Relaxed structures from a DFT study of these cases:
- methoxo(methyl)bis(methylcyclopentadienyl)hafnium adsorbed on a full inhibitor layer of bis(dimethylamino)dimethylsilane (bound by SiMe2(NMe2)2 → SiC6H17N2* + ½ H2; 1.9 per nm²) on bare Ru(0001)
- the reaction Hf(MeCp)2Me(OMe) → C14H19HfO* + H* (by C-H scission; Hf(MeCp)2Me(OMe) = methoxo(methyl)bis(methylcyclopentadienyl)hafnium) at a full inhibitor layer of bis(dimethylamino)dimethylsilane (bound by SiMe2(NMe2)2 → SiC6H17N2* + ½ H2; 1.9 per nm²) on bare Ru(0001)
- the reaction Hf(MeCp)2Me(OMe) → Hf(MeCp)2(OMe)* + Me* (Hf(MeCp)2Me(OMe) = methoxo(methyl)bis(methylcyclopentadienyl)hafnium) at a full inhibitor layer of bis(dimethylamino)dimethylsilane (bound by SiMe2(NMe2)2 → SiC6H17N2* + ½ H2; 1.9 per nm²) on bare Ru(0001)
- the reaction [C6H17N2Si]* + Hf(MeCp)2Me(OMe) → Me* + [C6H17N2Si]Hf(MeCp)2(OMe)* (Hf(MeCp)2Me(OMe) = methoxo(methyl)bis(methylcyclopentadienyl)hafnium) at a full inhibitor layer of bis(dimethylamino)dimethylsilane (bound by SiMe2(NMe2)2 → SiC6H17N2* + ½ H2; 1.9 per nm²) on bare Ru(0001)
- methoxo(methyl)bis(methylcyclopentadienyl)hafnium adsorbed on a full inhibitor layer of bis(dimethylamino)dimethylsilane (bound by SiMe2(NMe2)2 → SiC6H17N2* + ½ H2; 1.9 per nm²), less one molecule per cell, on bare Ru(0001)
- the reaction Hf(MeCp)2Me(OMe) → C14H19HfO* + H* (by C-H scission; Hf(MeCp)2Me(OMe) = methoxo(methyl)bis(methylcyclopentadienyl)hafnium) at a full inhibitor layer of bis(dimethylamino)dimethylsilane (bound by SiMe2(NMe2)2 → SiC6H17N2* + ½ H2; 1.9 per nm²), less one molecule per cell, on bare Ru(0001)

They can include metastable forms and reference structures, such as a clean host or a free molecule. Learned potentials proposed many of the starting structures, and made any amorphous part.

A slab (C26H54HfN4ORu100Si2), relaxed in r2SCAN+rVV10 with the first 50 atoms held:
188
Lattice="13.485 0 0 -6.7425 11.6784 0 0 0 27.5" pbc="T T F"
Ru 0 1.557 6
Ru 2.697 1.557 6
Ru 5.394 1.557 6
Ru 8.091 1.557 6
Ru 10.788 1.557 6
Ru -1.349 3.893 6
Ru 1.348 3.893 6
Ru 4.045 3.893 6
Ru 6.742 3.893 6
Ru 9.439 3.893 6
Ru -2.697 6.229 6
Ru 0 6.229 6
Ru 2.697 6.229 6
Ru 5.394 6.229 6
Ru 8.091 6.229 6
Ru -4.046 8.564 6
Ru -1.349 8.564 6
Ru 1.348 8.564 6
Ru 4.045 8.564 6
Ru 6.742 8.564 6
Ru -5.394 10.9 6
Ru -2.697 10.9 6
Ru 0 10.9 6
Ru 2.697 10.9 6
Ru 5.394 10.9 6
Ru 1.348 0.779 8.126
Ru 4.045 0.779 8.126
Ru 6.742 0.779 8.126
Ru 9.439 0.779 8.126
Ru 12.136 0.779 8.126
Ru 0 3.114 8.126
Ru 2.697 3.114 8.126
Ru 5.394 3.114 8.126
Ru 8.091 3.114 8.126
Ru 10.788 3.114 8.126
Ru -1.349 5.45 8.126
Ru 1.348 5.45 8.126
Ru 4.045 5.45 8.126
Ru 6.742 5.45 8.126
Ru 9.439 5.45 8.126
Ru -2.697 7.786 8.126
Ru 0 7.786 8.126
Ru 2.697 7.786 8.126
Ru 5.394 7.786 8.126
Ru 8.091 7.786 8.126
Ru -4.046 10.121 8.126
Ru -1.349 10.121 8.126
Ru 1.348 10.121 8.126
Ru 4.045 10.121 8.126
Ru 6.742 10.121 8.126
Ru 2.689 1.557 10.248
Ru 5.394 1.561 10.244
Ru 8.084 1.562 10.241
Ru 10.802 1.561 10.246
Ru 9.446 3.89 10.248
Ru -2.698 6.221 10.232
Ru 2.706 6.224 10.249
Ru 5.396 6.222 10.244
Ru -1.36 8.564 10.24
Ru 1.345 8.566 10.244
Ru 6.745 8.575 10.245
Ru 2.697 10.897 10.245
Ru 5.396 10.902 10.248
Ru -0.008 1.561 10.273
Ru -1.338 3.882 10.252
Ru 1.344 3.885 10.252
Ru 4.056 3.894 10.254
Ru 6.732 3.901 10.273
Ru -0.008 6.232 10.254
Ru 8.092 6.23 10.262
Ru -4.036 8.551 10.266
Ru 4.044 8.568 10.252
Ru -5.394 10.904 10.257
Ru -2.698 10.903 10.259
Ru -0.001 10.91 10.252
Ru 1.381 0.778 12.288
Ru 4.024 0.79 12.281
Ru 6.77 0.771 12.281
Ru 9.399 0.762 12.261
Ru 2.682 3.091 12.269
Ru 8.101 3.129 12.273
Ru 10.743 3.118 12.332
Ru -1.344 5.479 12.285
Ru 1.342 5.484 12.274
Ru 4.002 5.466 12.329
Ru 9.443 5.463 12.296
Ru 0.035 7.749 12.281
Ru 2.66 7.811 12.296
Ru 5.393 7.822 12.276
Ru 8.077 7.81 12.294
Ru 1.382 10.133 12.287
Ru 4.027 10.082 12.287
Ru 6.75 10.104 12.283
Ru -4.073 10.153 12.342
Ru -1.339 10.151 12.316
Ru 12.121 0.73 12.375
Ru 0.009 3.123 12.4
Ru 5.395 3.093 12.371
Ru 6.747 5.489 12.384
Ru -2.627 7.816 12.463
H -4.03 7.03 13.353
C -2.417 9.006 14.151
C 10.375 3.05 14.449
H -0.226 9.524 14.384
H -1.319 5.025 14.548
C 3.686 5.498 14.457
H 5.37 7.523 14.506
N 12.007 0.556 14.649
N 5.43 3.062 14.638
C -1.261 9.784 14.589
H 4.329 1.268 14.726
H 9.489 2.469 14.727
H 7.529 2.844 14.718
N -0.191 3.223 14.711
H 2.793 4.939 14.746
N 6.594 5.769 14.696
H 7.116 7.81 14.704
H 4.071 10.486 14.686
H 0.611 0.195 14.804
H 9.885 0.31 14.772
H 6.625 1.342 14.789
H 3.361 2.739 14.778
H 3.533 6.515 14.838
H 6.338 10.443 14.849
H 10.251 4.051 14.874
H 0.416 5.237 14.853
H 1.442 1.921 14.976
C 6.281 7.177 15.022
H -4.499 9.101 14.997
C -3.498 9.513 14.975
C 4.282 2.286 15.132
C 6.636 2.384 15.135
C -0.455 4.624 15.096
H 8.613 6.161 15.085
C 4.062 11.502 15.111
Si 11.845 2.268 15.166
H 8.192 4.468 15.223
Si 5.192 4.767 15.171
C 6.414 11.486 15.191
C 1.013 2.804 15.445
H 1.746 3.606 15.392
C 7.842 5.472 15.424
H 0.96 7.396 15.356
H -2.676 6.31 15.519
C -1.67 10.723 15.603
C -3.051 10.56 15.815
H 1.225 9.957 16.042
H 6.126 7.318 16.103
H -1.04 11.462 16.08
H 4.279 2.225 16.231
H 6.69 2.4 16.235
H -0.673 4.713 16.167
H 4.054 11.414 16.207
H 2.38 0.505 16.251
C 0.746 7.805 16.337
H 6.418 11.496 16.29
H 0.807 2.612 16.507
H 7.709 5.602 16.507
C -2.692 6.708 16.536
C 0.885 9.165 16.698
H -3.73 6.971 16.767
Hf -1.602 8.641 16.78
C -3.892 11.342 16.764
C 11.758 2.234 17.054
C 5.159 4.717 17.057
H -2.397 5.918 17.234
H -4.683 10.722 17.189
H 10.789 1.822 17.347
H 4.222 4.268 17.397
H -1.693 3.25 17.454
H 5.982 4.169 17.522
H 5.175 5.734 17.457
H 0.064 6.054 17.537
C 0.268 7.11 17.472
H 3.448 0.062 17.586
H 12.53 1.649 17.56
C 0.48 9.327 18.043
H 0.485 11.471 18.154
O -2.627 9.174 18.322
C 0.098 8.045 18.518
C 0.489 10.605 18.819
H 1.387 10.675 19.441
H -0.276 7.827 19.508
H -0.374 10.684 19.482
C -2.916 9.362 19.664
H -3.173 10.41 19.866
H -3.771 8.743 19.96
H -2.068 9.091 20.309

A slab (C12H34N4Ru100Si2), relaxed in r2SCAN+rVV10 with the first 50 atoms held:
152
Lattice="13.485 0 0 -6.7425 11.6784 0 0 0 25" pbc="T T F"
Ru 0 1.557 6
Ru 2.697 1.557 6
Ru 5.394 1.557 6
Ru 8.091 1.557 6
Ru 10.788 1.557 6
Ru -1.349 3.893 6
Ru 1.348 3.893 6
Ru 4.045 3.893 6
Ru 6.742 3.893 6
Ru 9.439 3.893 6
Ru -2.697 6.229 6
Ru 0 6.229 6
Ru 2.697 6.229 6
Ru 5.394 6.229 6
Ru 8.091 6.229 6
Ru -4.046 8.564 6
Ru -1.349 8.564 6
Ru 1.348 8.564 6
Ru 4.045 8.564 6
Ru 6.742 8.564 6
Ru -5.394 10.9 6
Ru -2.697 10.9 6
Ru 0 10.9 6
Ru 2.697 10.9 6
Ru 5.394 10.9 6
Ru 1.348 0.779 8.126
Ru 4.045 0.779 8.126
Ru 6.742 0.779 8.126
Ru 9.439 0.779 8.126
Ru 12.136 0.779 8.126
Ru 0 3.114 8.126
Ru 2.697 3.114 8.126
Ru 5.394 3.114 8.126
Ru 8.091 3.114 8.126
Ru 10.788 3.114 8.126
Ru -1.349 5.45 8.126
Ru 1.348 5.45 8.126
Ru 4.045 5.45 8.126
Ru 6.742 5.45 8.126
Ru 9.439 5.45 8.126
Ru -2.697 7.786 8.126
Ru 0 7.786 8.126
Ru 2.697 7.786 8.126
Ru 5.394 7.786 8.126
Ru 8.091 7.786 8.126
Ru -4.046 10.121 8.126
Ru -1.349 10.121 8.126
Ru 1.348 10.121 8.126
Ru 4.045 10.121 8.126
Ru 6.742 10.121 8.126
Ru 2.69 1.555 10.249
Ru 8.087 1.557 10.238
Ru -1.348 8.569 10.241
Ru 1.346 8.563 10.249
Ru 6.746 8.569 10.247
Ru -5.395 10.904 10.241
Ru 2.695 10.899 10.246
Ru 5.394 10.905 10.247
Ru -0.01 1.561 10.275
Ru 5.394 1.56 10.25
Ru 10.801 1.559 10.252
Ru -1.341 3.885 10.253
Ru 1.343 3.888 10.257
Ru 4.057 3.89 10.259
Ru 6.732 3.901 10.275
Ru 9.446 3.892 10.251
Ru -2.697 6.229 10.256
Ru -0.003 6.231 10.255
Ru 2.702 6.225 10.255
Ru 5.4 6.221 10.25
Ru 8.087 6.228 10.259
Ru -4.044 8.566 10.25
Ru 4.042 8.567 10.254
Ru -2.695 10.902 10.253
Ru -0.004 10.897 10.251
Ru 6.757 0.736 12.287
Ru 1.387 0.763 12.288
Ru 4.033 0.75 12.293
Ru 9.4 0.757 12.266
Ru 2.684 3.089 12.274
Ru 8.103 3.115 12.271
Ru 10.744 3.117 12.338
Ru -1.36 5.487 12.293
Ru 1.341 5.484 12.279
Ru 4.013 5.46 12.336
Ru 9.448 5.478 12.288
Ru -2.689 7.793 12.304
Ru 0.001 7.79 12.301
Ru 2.661 7.805 12.296
Ru 5.386 7.821 12.278
Ru 8.133 7.821 12.284
Ru -4.047 10.128 12.303
Ru -1.352 10.118 12.305
Ru 1.343 10.119 12.305
Ru 4.027 10.089 12.286
Ru 6.76 10.101 12.282
Ru 12.127 0.732 12.38
Ru 0.014 3.128 12.41
Ru 5.4 3.081 12.38
Ru 6.766 5.488 12.386
C 10.414 3.049 14.461
C 3.779 5.479 14.473
H 5.471 7.513 14.505
N 12.053 0.572 14.645
N 5.483 3.019 14.647
H -1.319 5.063 14.625
H 7.583 2.775 14.677
N -0.161 3.266 14.732
N 6.69 5.753 14.667
H 7.222 7.797 14.709
H 4.119 10.5 14.693
H 0.662 0.21 14.805
H 9.93 0.323 14.772
H 4.418 1.206 14.809
H 6.659 1.285 14.842
H 9.532 2.473 14.758
H 3.415 2.656 14.806
H 2.893 4.915 14.774
H 0.425 5.294 14.831
H 6.389 10.457 14.833
H 10.296 4.057 14.87
H 8.742 6.115 14.941
H 3.626 6.495 14.854
C 6.383 7.159 15.012
H 1.452 1.934 15.05
C 6.695 2.342 15.135
C -0.424 4.671 15.126
C 4.108 11.518 15.111
C 4.345 2.239 15.175
Si 11.892 2.282 15.177
H 8.272 4.432 15.178
Si 5.29 4.74 15.166
C 6.462 11.497 15.183
H 1.799 3.635 15.347
C 7.966 5.456 15.349
C 1.05 2.855 15.464
H 6.229 7.282 16.094
H 6.779 2.4 16.23
H -0.565 4.767 16.212
H 4.098 11.436 16.207
H 4.346 2.221 16.274
H 6.462 11.496 16.282
H 7.883 5.636 16.429
H 0.857 2.737 16.538
C 11.817 2.228 17.063
C 5.313 4.708 17.052
H 10.843 1.833 17.363
H 4.395 4.25 17.427
H 5.33 5.728 17.444
H -1.602 3.236 17.479
H 6.157 4.174 17.495
H -0.903 1.62 17.551
